Relaxed point defects in In2Si4O9 (P63/m)

Each is one defect in a periodic cell, named by the atoms that it adds and removes. Nearby atoms may have rearranged, and its site needn't be the most stable one. Unless it was free, the lattice is the bulk crystal's, which may come from another functional.

One interstitial In atom (In13O54Si24, charge +1), loosely relaxed in r2SCAN:
91
Lattice="0 0 9.5036 10.0834 5.8216 0 0 11.6433 0" pbc="T T T"
Si 3.358 5.816 0.001
In 3.358 11.648 0.009
Si 6.755 11.661 0.016
In 9.99 9.693 0.611
In 6.995 15.625 0.659
O 3.878 4.317 0.845
In 3.184 8.949 0.868
O 0.56 10.232 0.92
O 7.376 10.247 0.941
O 7.769 12.78 0.93
O 0.992 1.066 0.964
O 1.936 5.935 1.081
O 8.686 5.979 1.14
O 4.274 6.826 1.119
O 5.476 11.83 1.267
Si 3.664 3.671 2.326
O 1.337 8.221 2.314
O 5.61 8.688 2.299
Si 0.264 9.497 2.318
Si 7.039 9.491 2.33
Si 1.702 1.357 2.377
O 2.197 2.934 2.355
Si 1.303 6.572 2.408
O 8.173 8.265 2.396
Si 8.411 12.972 2.392
O 4.801 14.119 2.444
O 8.885 14.567 2.358
O 6.469 6.237 2.484
Si 8.084 6.625 2.477
Si 5.094 7.124 2.473
O 9.773 12.049 2.46
O 3.113 12.135 2.513
Si 4.761 12.487 2.537
O 3.937 4.626 3.565
O 0.539 10.344 3.637
O 0.772 1.225 3.668
O 7.203 10.31 3.683
O 7.451 12.814 3.652
O 1.891 6.085 3.806
O 4.241 7.078 3.827
O 8.584 6.002 3.858
O 5.17 11.827 3.936
In 3.321 9.822 4.003
In 0.026 3.733 4.124
In 6.584 3.937 4.151
Si 0 0.005 4.738
Si 3.359 5.823 4.753
Si 6.718 11.635 4.771
In 0.138 7.721 5.355
In 6.682 7.935 5.379
In 3.383 13.472 5.508
O 1.544 11.458 5.58
O 8.222 11.454 5.639
O 2.475 4.57 5.679
O 4.83 5.562 5.698
O 9.586 7.147 5.826
O 5.949 10.415 5.847
O 9.345 16.286 5.848
O 2.783 7.023 5.939
O 6.188 12.936 5.875
Si 1.62 4.518 7.031
O 0.247 5.407 7.025
O 7.029 5.415 7.049
Si 1.959 10.8 6.977
Si 8.716 10.84 7.027
O 3.605 11.149 7.001
Si 5.415 5.07 7.095
O 1.919 9.168 7.069
O 8.625 9.2 7.111
Si 5.017 10.286 7.138
Si 8.392 16.135 7.116
O 1.105 2.954 7.193
O 5.384 3.422 7.185
Si 3.054 7.97 7.184
Si 9.758 7.974 7.172
O 4.519 8.709 7.161
Si 6.454 13.787 7.191
O 7.917 14.54 7.156
O 1.248 11.457 8.25
O 2.44 4.811 8.387
O 4.781 5.701 8.424
O 8.107 11.494 8.358
In 3.537 2.685 8.632
O 9.431 7.224 8.566
O 5.72 10.581 8.553
O 6.151 13.061 8.593
O 9.036 16.333 8.575
O 2.839 7.318 8.662
In 9.8 13.47 8.849
In 6.823 7.743 8.894
Si 10.045 5.806 9.493

One interstitial In atom (In13O54Si24, charge +2, atomic moments summing to 0.7 μB), relaxed in r2SCAN:
91
Lattice="0 0 9.5036 10.0834 5.8216 0 0 11.6433 0" pbc="T T T"
Si 3.358 5.82 0.002
In 3.365 11.641 0.003
Si 6.752 11.651 0.021
In 9.913 9.729 0.619
In 3.149 8.942 0.742
In 7.044 15.627 0.671
O 1.005 1.086 0.936
O 3.903 4.332 0.859
O 0.564 10.263 0.928
O 7.739 12.782 0.946
O 1.911 5.895 1.03
O 7.357 10.27 0.982
O 8.674 6.014 1.107
O 4.181 6.904 1.16
O 5.411 11.839 1.219
O 1.403 8.229 2.206
Si 3.675 3.677 2.345
O 5.569 8.722 2.306
Si 0.294 9.496 2.306
Si 1.7 1.366 2.355
O 2.209 2.94 2.361
O 6.451 6.256 2.438
Si 1.319 6.569 2.367
O 8.143 8.274 2.416
Si 7.015 9.502 2.359
O 3.115 12.139 2.445
O 9.788 12.066 2.434
Si 8.414 12.972 2.393
O 8.923 14.556 2.352
Si 8.072 6.632 2.461
Si 5.083 7.151 2.49
Si 4.759 12.494 2.53
O 4.807 14.123 2.453
O 3.952 4.637 3.572
O 0.79 1.202 3.652
O 0.565 10.305 3.651
O 7.192 10.309 3.718
O 7.471 12.813 3.666
O 8.592 5.979 3.821
O 1.922 6.113 3.763
O 4.273 7.086 3.868
O 5.168 11.833 3.925
In 3.322 9.826 4.044
In 0.028 3.722 4.111
In 6.62 3.954 4.16
Si 0.003 11.634 4.723
Si 3.359 5.822 4.753
Si 6.715 11.651 4.785
In 0.093 7.701 5.347
In 6.691 7.943 5.391
In 3.381 13.471 5.468
O 2.443 4.558 5.639
O 1.548 11.45 5.588
O 4.796 5.529 5.742
O 8.213 11.482 5.68
O 9.604 7.149 5.791
O 9.327 16.289 5.836
O 2.767 7.007 5.935
O 5.932 10.438 5.861
O 6.159 12.977 5.859
Si 1.633 4.492 7.017
Si 1.96 10.792 6.984
Si 8.728 10.832 7.044
Si 5.399 5.073 7.139
O 0.265 5.386 7.072
O 7.013 5.399 7.075
Si 9.783 7.962 7.145
O 4.509 8.702 7.15
O 1.911 9.163 7.059
O 8.656 9.191 7.087
O 3.603 11.146 7.064
Si 8.388 16.135 7.114
O 1.146 2.921 7.194
Si 3.043 7.965 7.163
Si 5.018 10.277 7.156
Si 6.425 13.79 7.202
O 7.879 14.552 7.159
O 5.315 3.413 7.298
O 2.536 4.737 8.346
O 1.311 11.448 8.295
O 8.122 11.453 8.394
O 4.807 5.746 8.476
O 9.446 7.199 8.527
O 2.814 7.308 8.647
O 5.707 10.561 8.578
O 6.151 13.026 8.583
O 9.066 16.329 8.559
In 3.567 2.695 8.763
In 9.758 13.472 8.836
In 6.883 7.711 8.888
Si 10.05 5.815 9.488

O in place of one Si atom (In12O55Si23, charge +4), loosely relaxed in r2SCAN:
90
Lattice="0 0 9.5036 10.0834 5.8216 0 0 11.6433 0" pbc="T T T"
Si 6.721 11.67 0.07
In 1.529 2.882 0.381
In 6.592 4.241 0.646
In 3.346 9.726 0.588
O 8.509 6.114 0.828
O 1.925 6.049 0.899
O 4.268 6.931 0.893
O 7.311 10.308 0.913
O 3.897 4.36 0.987
O 0.418 10.371 1.027
O 5.12 11.829 1.109
O 7.476 12.818 1.113
O 0.582 1.276 1.409
O 5.614 8.788 2.142
Si 5.099 7.239 2.227
Si 1.314 6.589 2.275
Si 8.102 6.685 2.294
Si 7.098 9.522 2.294
O 9.796 12.143 2.283
Si 3.527 3.703 2.412
O 6.455 6.313 2.361
O 1.46 8.312 2.358
O 8.182 8.299 2.412
Si 0.262 9.533 2.367
Si 8.408 12.996 2.395
O 4.048 13.734 2.448
O 8.913 14.59 2.445
O 1.341 0.787 2.535
O 1.893 3.518 2.479
Si 4.484 12.094 2.592
O 3.428 10.848 2.861
O 8.713 5.849 3.55
O 4.182 7.228 3.583
O 7.147 10.372 3.635
O 3.958 4.552 3.723
O 1.955 6.124 3.657
O 0.73 1.24 3.768
O 0.716 10.209 3.799
O 5.346 12.152 3.95
O 7.726 12.832 3.855
In 6.966 4.028 4.004
In 2.776 9.155 3.956
In 1.888 2.885 4.571
Si 3.363 5.972 4.622
Si 6.825 11.603 4.764
Si 9.993 17.363 4.805
In 6.715 7.988 5.288
In 9.757 13.321 5.334
In 4.142 13.236 5.429
O 2.79 7.629 5.511
O 9.027 16.2 5.628
O 2.351 4.916 5.72
O 8.233 11.385 5.736
O 4.66 5.856 5.758
O 9.368 7.088 5.847
O 5.861 10.47 5.77
O 1.308 11.479 5.857
O 6.215 12.925 6.005
O 1.008 3.066 6.653
O 5.241 3.403 6.935
Si 5.294 5.074 7.011
O 6.907 5.41 7.025
O 3.631 11.368 6.997
Si 1.546 4.612 7.082
Si 9.716 8.041 7.095
Si 3.007 8.086 7.091
Si 4.994 10.379 7.116
Si 8.309 16.212 7.074
O 4.473 8.818 7.184
O 8.57 9.227 7.248
Si 8.657 10.868 7.194
Si 1.974 10.955 7.215
O 0.177 5.452 7.297
O 1.938 9.319 7.259
Si 6.414 13.911 7.263
O 7.859 14.63 7.324
O 2.748 6.934 8.168
O 9.27 16.646 8.254
O 7.996 11.691 8.394
O 2.29 4.447 8.519
O 4.725 5.457 8.453
O 5.73 10.642 8.512
O 9.959 7.531 8.637
O 5.958 13.179 8.649
O 1.548 11.557 8.653
In 6.681 8.035 8.854
In 10.053 13.487 8.865
In 3.955 13.267 9.294
Si 3.355 5.796 9.446
Si 10.04 5.844 9.5

O in place of one Si atom (In12O55Si23, charge -2), loosely relaxed in r2SCAN:
90
Lattice="0 0 9.5036 10.0834 5.8216 0 0 11.6433 0" pbc="T T T"
Si 6.768 11.681 0.007
Si 10.028 17.426 0.01
In 3.223 9.908 0.622
In 0.385 3.656 0.697
In 6.584 4.069 0.685
O 3.973 4.472 1.025
O 8.545 5.907 1.013
O 1.949 6.073 0.995
O 4.267 6.993 1.008
O 0.592 10.32 1.014
O 7.247 10.276 0.996
O 5.312 11.918 0.95
O 0.65 1.267 1.139
O 7.643 12.789 1.055
O 4.236 13.87 2.346
O 1.309 0.806 2.378
O 1.875 3.499 2.379
Si 3.454 3.701 2.366
O 6.419 6.257 2.366
Si 8.049 6.599 2.376
Si 1.402 6.666 2.382
Si 5.058 7.196 2.373
O 8.144 8.236 2.371
O 1.485 8.323 2.386
O 5.597 8.754 2.402
Si 0.337 9.528 2.381
Si 7.067 9.5 2.382
O 3.352 11.261 2.41
O 9.876 12.145 2.369
Si 4.622 12.25 2.368
Si 8.483 13.017 2.385
O 8.971 14.596 2.367
O 0.673 1.273 3.638
O 3.983 4.445 3.725
O 8.551 5.925 3.741
O 1.974 6.041 3.733
O 4.289 6.968 3.747
O 0.583 10.322 3.749
O 7.317 10.314 3.732
O 5.418 11.966 3.72
O 7.76 12.826 3.803
In 0.348 3.706 4.042
In 6.431 4.038 4.079
In 3.188 9.846 4.14
Si 10.017 5.794 4.746
Si 6.781 11.679 4.747
Si 3.393 5.828 4.755
In 3.323 13.472 5.187
In 6.653 8.037 5.343
In 9.889 13.431 5.352
O 4.871 5.6 5.742
O 5.867 10.491 5.749
O 2.516 4.632 5.763
O 2.85 7.126 5.801
O 9.511 7.159 5.761
O 1.444 11.512 5.764
O 8.193 11.484 5.817
O 6.172 12.99 5.78
O 9.219 16.283 5.777
O 1.162 2.874 7.116
O 5.321 3.383 7.132
Si 1.693 4.445 7.128
Si 5.421 5.026 7.133
O 0.313 5.354 7.141
O 7.034 5.358 7.137
Si 3.065 7.994 7.114
Si 9.777 7.953 7.133
O 4.53 8.755 7.12
O 1.953 9.227 7.121
O 8.657 9.189 7.148
Si 5.019 10.339 7.103
Si 2.012 10.872 7.133
O 3.644 11.247 7.123
Si 6.434 13.802 7.122
O 7.905 14.523 7.104
Si 8.4 16.1 7.131
Si 8.773 10.833 7.159
O 5.898 10.511 8.433
O 2.515 4.648 8.488
O 4.848 5.634 8.493
O 9.524 7.148 8.501
O 2.813 7.152 8.451
O 1.446 11.489 8.506
O 8.206 11.497 8.497
O 6.179 13.02 8.49
O 9.218 16.272 8.487
In 0.159 7.565 8.901
In 6.744 8.126 8.918
In 3.594 13.521 9.03
Si 3.395 5.84 9.496

O in place of one Si atom (In12O55Si23, charge -4), loosely relaxed in r2SCAN:
90
Lattice="0 0 9.5036 10.0834 5.8216 0 0 11.6433 0" pbc="T T T"
In 2.751 1.761 0.024
Si 3.455 5.819 0.016
Si 6.786 11.761 0.028
In 6.51 15.28 0.644
O 0.511 1.275 0.692
O 8.388 5.941 0.73
In 3.562 10.034 0.727
In 0.231 4.069 0.766
O 4.454 6.992 0.902
O 4.149 4.525 1.017
O 5.337 11.957 0.969
O 0.356 10.326 1.07
O 7.307 10.517 1.138
O 7.645 12.983 1.086
O 2.119 6.039 1.174
O 2.17 3.103 2
O 0.046 1.231 2.068
Si 8.37 6.73 2.183
O 8.094 8.353 2.179
Si 3.62 3.695 2.318
Si 5.165 7.197 2.336
O 5.553 8.823 2.341
O 3.241 11.733 2.335
O 9.909 12.22 2.283
O 6.592 6.387 2.405
Si 1.437 6.729 2.442
O 1.484 8.379 2.392
Si 7.035 9.561 2.374
Si 4.714 12.403 2.389
Si 8.495 13.037 2.445
O 4.678 14.05 2.423
Si 0.33 9.575 2.467
O 8.982 14.608 2.626
In 0.445 3.151 3.598
O 8.703 6.041 3.64
O 4.251 6.922 3.614
O 3.755 4.464 3.712
O 5.438 11.789 3.678
O 0.687 10.412 3.783
O 7.779 12.66 3.812
O 1.869 6.162 3.876
O 7.298 10.155 3.851
In 6.882 4.439 3.954
In 3.139 10.223 4.12
O 1.163 1.233 4.225
Si 3.399 5.828 4.744
Si 0.036 0.104 4.796
Si 6.77 11.577 4.789
In 3.039 1.769 5.299
In 6.79 8.08 5.3
In 10.072 13.13 5.374
O 4.918 5.572 5.636
O 9.336 7.326 5.65
O 9.102 16.408 5.667
O 2.983 7.159 5.815
O 5.846 10.4 5.808
O 6.159 12.854 5.791
O 2.554 4.688 5.881
O 8.195 11.4 5.866
O 1.29 11.42 6.054
O 7.869 14.495 6.908
Si 5.387 4.957 7.034
Si 8.37 16.052 7.025
O 1.109 2.863 7.143
O 5.296 3.339 7.06
Si 9.706 7.965 7.066
Si 6.398 13.767 7.057
Si 1.695 4.429 7.193
O 0.313 5.339 7.155
O 7.004 5.305 7.18
Si 3.127 7.934 7.19
O 1.969 9.117 7.203
Si 5.052 10.288 7.203
Si 8.771 10.832 7.244
O 3.638 11.128 7.225
O 4.568 8.709 7.292
O 8.639 9.203 7.29
Si 2.034 10.751 7.271
O 9.429 6.839 8.14
O 4.781 5.625 8.353
O 9.247 16.042 8.38
O 2.785 7.099 8.514
O 5.942 10.589 8.487
O 6.289 13.108 8.51
O 2.446 4.615 8.607
O 8.259 11.556 8.57
O 1.449 11.302 8.653
In 6.706 7.447 8.874
In 0.117 7.901 8.905
Si 9.918 17.325 9.369

O in place of one Si atom (In12O55Si23, charge -6), loosely relaxed in r2SCAN:
90
Lattice="0 0 9.5036 10.0834 5.8216 0 0 11.6433 0" pbc="T T T"
Si 3.279 5.743 0.117
In 7.165 15.722 0.539
In 2.899 10.02 0.594
In 0.173 3.787 0.83
O 1.309 1.738 0.929
O 8.245 6.12 0.912
O 7.169 10.211 0.938
O 5.432 11.99 0.968
O 7.849 12.637 0.984
O 1.9 6.174 1.142
O 4.304 6.828 1.058
O 3.68 4.399 1.196
O 0.751 9.982 1.177
O 3.19 12.131 2.216
Si 6.979 9.491 2.34
Si 4.81 12.467 2.341
Si 1.871 1.46 2.389
Si 7.935 6.605 2.388
Si 5.006 7.165 2.43
O 8.061 8.244 2.429
O 5.519 8.743 2.442
Si 8.444 12.917 2.431
O 8.974 14.489 2.448
O 4.91 14.091 2.515
Si 3.816 3.681 2.6
Si 1.352 6.501 2.601
Si 0.388 9.347 2.579
O 6.347 6.287 2.676
O 9.812 12.074 2.694
O 1.459 8.116 2.861
O 2.44 2.885 2.974
O 0.933 0.948 3.541
O 8.693 5.94 3.611
O 7.346 10.342 3.645
O 5.25 11.667 3.662
O 7.453 12.838 3.695
O 2.001 5.729 3.835
O 4.124 7.067 3.778
O 4.185 4.548 3.894
O 0.515 10.201 3.908
In 3.327 9.454 4.064
In 10.046 9.472 4.061
In 7.035 15.572 4.336
Si 0.007 0.041 4.718
Si 6.671 11.585 4.705
Si 3.415 5.798 4.875
O 9.67 7.356 5.497
In 6.718 7.792 5.488
In 3.442 13.58 5.543
O 5.979 10.243 5.692
O 8.117 11.606 5.734
In 9.694 13.616 5.665
O 2.773 7.145 5.803
O 1.372 11.46 5.83
O 5.88 12.734 5.792
O 9.067 16.497 5.777
O 4.853 5.768 5.914
O 2.661 4.626 5.999
O 8.546 9.206 6.496
O 7.778 14.375 6.48
O 3.727 11.068 6.695
O 5.293 3.3 6.945
O 1.161 2.8 7.018
O 0.237 5.259 6.956
Si 5.074 10.22 7.032
Si 2.142 10.812 7.05
Si 8.703 10.763 6.989
Si 6.423 13.709 6.978
Si 9.65 8.012 7.092
O 4.54 8.656 7.117
Si 1.603 4.391 7.18
Si 5.317 4.921 7.205
Si 3.075 7.907 7.176
O 1.996 9.172 7.179
Si 8.538 5.079 7.283
O 6.906 5.29 7.345
O 9.057 6.567 7.693
O 5.747 10.651 8.388
O 8.162 11.253 8.397
O 6.443 13.077 8.441
O 2.854 7.068 8.503
O 1.888 11.417 8.498
O 8.945 15.741 8.466
O 4.604 5.289 8.569
O 9.404 8.681 8.647
O 2.153 4.623 8.68
In 2.934 1.795 8.839
In 10.075 13.912 8.913
In 7.322 7.792 8.973
Si 6.791 11.649 9.416

O in place of one Si atom (In12O55Si23, charge +3, atomic moments summing to 0.8 μB), loosely relaxed in r2SCAN:
90
Lattice="0 0 9.5036 10.0834 5.8216 0 0 11.6433 0" pbc="T T T"
Si 3.365 5.877 0
Si 6.745 11.66 0.048
In 1.587 2.834 0.369
In 6.581 4.254 0.638
In 3.231 9.733 0.616
O 8.532 6.054 0.846
O 4.285 7.032 0.896
O 7.269 10.281 0.915
O 3.927 4.486 1.03
O 1.942 6.123 0.96
O 0.475 10.362 1.031
O 5.191 11.872 1.006
O 7.521 12.8 1.096
O 0.573 1.296 1.407
O 6.454 6.308 2.285
Si 1.338 6.645 2.349
Si 8.087 6.684 2.274
Si 5.087 7.237 2.273
O 5.603 8.792 2.279
Si 7.093 9.514 2.315
O 9.817 12.177 2.322
O 1.919 3.498 2.427
Si 3.546 3.737 2.398
O 8.182 8.295 2.361
O 1.455 8.353 2.439
Si 0.26 9.544 2.382
Si 8.418 13.013 2.395
O 4.166 13.821 2.352
O 8.899 14.617 2.428
Si 4.527 12.186 2.464
O 1.298 0.863 2.577
O 3.33 11.094 2.592
O 8.638 5.905 3.587
O 4.245 7.041 3.621
O 7.238 10.38 3.635
O 1.938 6.056 3.701
O 0.647 1.339 3.792
O 3.904 4.45 3.798
O 0.624 10.316 3.778
O 7.707 12.852 3.837
O 5.338 12.086 3.856
In 6.952 4.036 4.014
In 2.77 9.6 4.096
In 1.924 2.944 4.555
Si 3.368 5.97 4.681
Si 6.829 11.604 4.729
Si 9.937 5.767 4.808
In 6.573 7.883 5.291
In 4.104 13.152 5.344
In 9.866 13.321 5.337
O 2.788 7.39 5.608
O 9.009 16.218 5.636
O 5.83 10.484 5.718
O 8.204 11.409 5.75
O 2.392 4.804 5.767
O 4.727 5.777 5.768
O 1.297 11.488 5.847
O 9.325 7.074 5.875
O 6.169 12.936 5.925
O 1.009 3.006 6.694
O 5.235 3.378 6.985
O 3.633 11.353 7.019
Si 1.544 4.549 7.112
Si 5.302 5.042 7.063
O 6.917 5.37 7.113
Si 3.014 8.025 7.078
Si 9.696 8.018 7.115
O 4.477 8.784 7.146
Si 4.996 10.345 7.079
Si 8.317 16.173 7.09
O 0.194 5.438 7.233
O 1.948 9.285 7.184
Si 1.972 10.922 7.193
Si 8.668 10.861 7.178
Si 6.417 13.884 7.206
O 8.576 9.224 7.261
O 7.868 14.585 7.268
O 2.739 6.979 8.263
O 9.291 16.567 8.275
O 5.794 10.602 8.443
O 8.06 11.653 8.425
O 4.695 5.478 8.47
O 2.231 4.449 8.577
O 9.933 7.477 8.645
O 1.546 11.524 8.633
O 6.001 13.126 8.583
In 0.025 7.611 8.904
In 6.626 8.109 8.879
In 3.952 13.246 9.186
Si 10.045 5.814 9.498

O in place of one Si atom (In12O55Si23, charge -1, atomic moments summing to 0.7 μB), loosely relaxed in r2SCAN:
90
Lattice="0 0 9.5036 10.0834 5.8216 0 0 11.6433 0" pbc="T T T"
Si 3.386 5.845 0.01
Si 6.779 11.673 0.014
In 0.881 3.457 0.525
In 3.216 9.889 0.619
In 6.874 3.983 0.69
O 5.27 11.936 0.911
O 3.962 4.484 1.016
O 8.531 5.9 0.999
O 1.926 6.047 1.013
O 4.263 7.005 0.989
O 0.569 10.348 1.024
O 7.241 10.301 1.013
O 7.593 12.813 1.08
O 0.587 1.309 1.175
O 1.887 3.516 2.35
O 8.165 8.255 2.341
O 4.23 13.867 2.348
O 1.316 0.863 2.391
Si 3.495 3.71 2.356
O 6.426 6.278 2.378
Si 8.053 6.621 2.364
Si 1.379 6.652 2.401
Si 5.055 7.2 2.361
O 1.46 8.312 2.381
O 5.598 8.759 2.397
Si 0.327 9.532 2.383
Si 7.074 9.504 2.386
O 3.342 11.262 2.41
O 9.854 12.125 2.358
Si 4.611 12.246 2.364
Si 8.471 13.006 2.395
O 8.959 14.593 2.358
O 0.708 1.293 3.649
O 3.96 4.433 3.735
O 8.578 5.952 3.72
O 4.267 6.963 3.72
O 0.584 10.335 3.744
O 5.444 11.951 3.683
O 1.956 6.029 3.752
O 7.329 10.296 3.752
O 7.778 12.818 3.83
In 0.293 3.706 4.057
In 6.419 4.141 4.064
In 3.17 9.859 4.179
Si 6.774 11.667 4.746
Si 3.392 5.844 4.758
Si 10.019 5.797 4.752
In 3.427 13.492 5.23
In 6.618 8.039 5.336
In 9.834 13.446 5.364
O 4.901 5.597 5.7
O 5.83 10.485 5.737
O 2.553 4.651 5.814
O 2.877 7.138 5.802
O 9.5 7.166 5.76
O 1.433 11.511 5.775
O 6.13 12.982 5.765
O 9.194 16.292 5.762
O 8.15 11.49 5.856
O 1.135 2.878 7.127
O 5.303 3.376 7.118
Si 1.665 4.444 7.119
Si 5.393 5.023 7.118
O 0.295 5.356 7.138
Si 3.052 7.996 7.124
Si 9.75 7.959 7.128
O 1.946 9.234 7.136
Si 5.007 10.337 7.109
Si 2 10.88 7.146
Si 6.427 13.807 7.091
O 7.894 14.522 7.075
Si 8.376 16.105 7.112
O 7.006 5.353 7.16
O 4.522 8.753 7.16
O 8.637 9.195 7.172
Si 8.755 10.837 7.182
O 3.637 11.257 7.161
O 4.739 5.632 8.43
O 2.746 7.129 8.448
O 5.919 10.519 8.419
O 9.523 7.183 8.526
O 1.419 11.498 8.514
O 8.232 11.498 8.541
O 6.181 13.022 8.47
O 9.185 16.274 8.479
O 2.392 4.595 8.567
In 0.244 7.584 8.892
In 6.668 8.1 8.912
In 3.815 13.412 9.021
Si 10.008 17.42 9.491

O in place of one Si atom (In12O55Si23, charge -3, atomic moments summing to 0.7 μB), loosely relaxed in r2SCAN:
90
Lattice="0 0 9.5036 10.0834 5.8216 0 0 11.6433 0" pbc="T T T"
Si 3.452 5.846 0.025
Si 6.802 11.74 0.039
In 6.532 15.236 0.639
O 0.497 1.29 0.654
In 0.39 4.313 0.665
O 8.385 5.944 0.717
In 3.577 10.005 0.726
O 4.436 7.01 0.914
O 4.123 4.545 1.022
O 5.344 11.938 0.964
O 0.362 10.324 1.065
O 7.314 10.476 1.132
O 7.648 12.959 1.115
O 2.081 6.052 1.184
O 0.055 1.193 2.028
O 2.155 3.153 2.012
Si 8.337 6.702 2.181
Si 3.636 3.704 2.323
Si 5.165 7.196 2.344
O 8.149 8.347 2.284
O 3.235 11.73 2.325
O 9.907 12.211 2.339
O 6.592 6.384 2.39
O 1.489 8.384 2.429
O 5.583 8.813 2.371
Si 7.061 9.557 2.397
Si 4.712 12.392 2.378
O 4.662 14.042 2.398
Si 1.435 6.74 2.489
Si 0.335 9.588 2.475
Si 8.495 13.044 2.473
O 8.989 14.615 2.633
In 0.448 2.956 3.312
O 8.719 6.022 3.624
O 4.248 6.904 3.615
O 3.778 4.437 3.733
O 5.441 11.792 3.673
O 0.698 10.432 3.787
O 1.872 6.103 3.888
O 7.34 10.187 3.857
O 7.774 12.701 3.85
In 6.865 4.408 3.967
In 3.165 10.201 4.115
O 1.171 1.26 4.224
Si 0.029 0.105 4.799
Si 3.406 5.812 4.756
Si 6.761 11.587 4.797
In 3.098 1.818 5.316
In 6.739 8.07 5.311
In 9.962 13.21 5.419
O 4.925 5.558 5.642
O 9.339 7.362 5.612
O 9.093 16.431 5.679
O 2.984 7.135 5.826
O 5.84 10.392 5.793
O 6.124 12.851 5.805
O 2.57 4.649 5.894
O 8.178 11.422 5.892
O 1.293 11.446 6.037
O 7.858 14.505 6.88
Si 8.356 16.063 7.031
O 5.285 3.33 7.092
Si 5.374 4.95 7.051
O 0.304 5.327 7.136
Si 9.695 7.96 7.052
Si 6.394 13.764 7.068
O 1.101 2.852 7.16
Si 1.68 4.419 7.187
O 6.989 5.304 7.211
Si 3.119 7.934 7.186
O 1.965 9.124 7.183
Si 5.052 10.292 7.194
Si 2.034 10.759 7.248
O 3.639 11.139 7.216
O 4.561 8.713 7.286
O 8.634 9.198 7.297
Si 8.763 10.827 7.253
O 9.413 6.807 8.099
O 4.741 5.624 8.352
O 9.241 16.023 8.384
O 2.772 7.118 8.525
O 5.957 10.593 8.469
O 6.33 13.106 8.523
O 2.379 4.632 8.635
O 1.446 11.304 8.635
O 8.289 11.535 8.603
In 6.702 7.469 8.863
In 0.137 7.969 8.917
Si 9.912 17.32 9.351
In 2.77 1.698 9.482

O in place of one Si atom (In12O55Si23, charge -5, atomic moments summing to 0.7 μB), loosely relaxed in r2SCAN:
90
Lattice="0 0 9.5036 10.0834 5.8216 0 0 11.6433 0" pbc="T T T"
Si 3.257 5.711 0.148
In 7.202 15.72 0.523
In 2.873 10.033 0.592
In 0.355 3.814 0.684
O 1.362 1.901 0.938
O 8.237 6.156 0.887
O 7.218 10.215 0.95
O 5.454 11.998 0.975
O 7.866 12.642 0.965
O 4.2 6.811 1.122
O 3.681 4.351 1.197
O 1.803 5.996 1.171
O 0.735 9.961 1.162
O 3.193 12.167 2.176
Si 6.968 9.489 2.341
Si 4.823 12.475 2.344
Si 1.897 1.512 2.398
Si 7.919 6.601 2.372
O 8.065 8.245 2.447
O 5.507 8.742 2.403
Si 8.437 12.888 2.43
Si 4.981 7.17 2.451
O 4.924 14.097 2.549
O 8.972 14.455 2.467
Si 3.836 3.692 2.634
O 6.329 6.289 2.645
Si 1.321 6.459 2.638
Si 0.385 9.31 2.561
O 9.785 12.009 2.704
O 1.463 8.078 2.801
O 2.458 2.908 3.037
O 0.913 0.933 3.473
O 8.689 5.923 3.582
O 7.336 10.311 3.667
O 5.221 11.649 3.666
O 7.42 12.817 3.671
O 4.151 7.103 3.834
O 4.213 4.588 3.902
O 2.005 5.741 3.88
O 0.521 10.18 3.886
In 9.854 9.264 4.022
In 3.322 9.523 4.08
In 7.036 15.545 4.324
Si 0.011 0.019 4.681
Si 6.659 11.574 4.71
Si 3.425 5.823 4.9
O 9.704 7.375 5.433
In 6.564 7.685 5.529
In 3.484 13.549 5.534
O 5.964 10.243 5.711
O 8.11 11.625 5.722
In 9.708 13.646 5.684
O 2.772 7.156 5.845
O 1.373 11.443 5.81
O 5.881 12.751 5.78
O 9.062 16.53 5.756
O 4.88 5.796 5.939
O 2.72 4.635 6.035
O 8.597 9.232 6.444
O 7.784 14.403 6.49
O 3.727 11.062 6.717
O 0.259 5.268 6.928
O 1.173 2.801 6.974
O 5.301 3.31 6.958
Si 9.664 8.039 7.046
Si 8.718 10.788 6.965
Si 6.434 13.715 6.973
Si 5.074 10.212 7.058
Si 2.135 10.822 7.058
Si 1.612 4.386 7.153
Si 5.315 4.926 7.233
Si 3.055 7.904 7.229
O 4.528 8.648 7.172
O 1.985 9.182 7.235
Si 8.535 5.123 7.261
O 6.902 5.318 7.384
O 9.04 6.635 7.657
O 5.76 10.649 8.407
O 8.183 11.239 8.39
O 6.459 13.071 8.432
O 8.981 15.805 8.445
O 2.801 7.035 8.544
O 1.883 11.482 8.485
O 4.562 5.281 8.584
O 9.433 8.728 8.625
O 2.092 4.547 8.708
In 3.086 13.407 8.824
In 10.069 13.965 8.917
In 7.319 7.812 8.966
Si 6.814 11.651 9.415
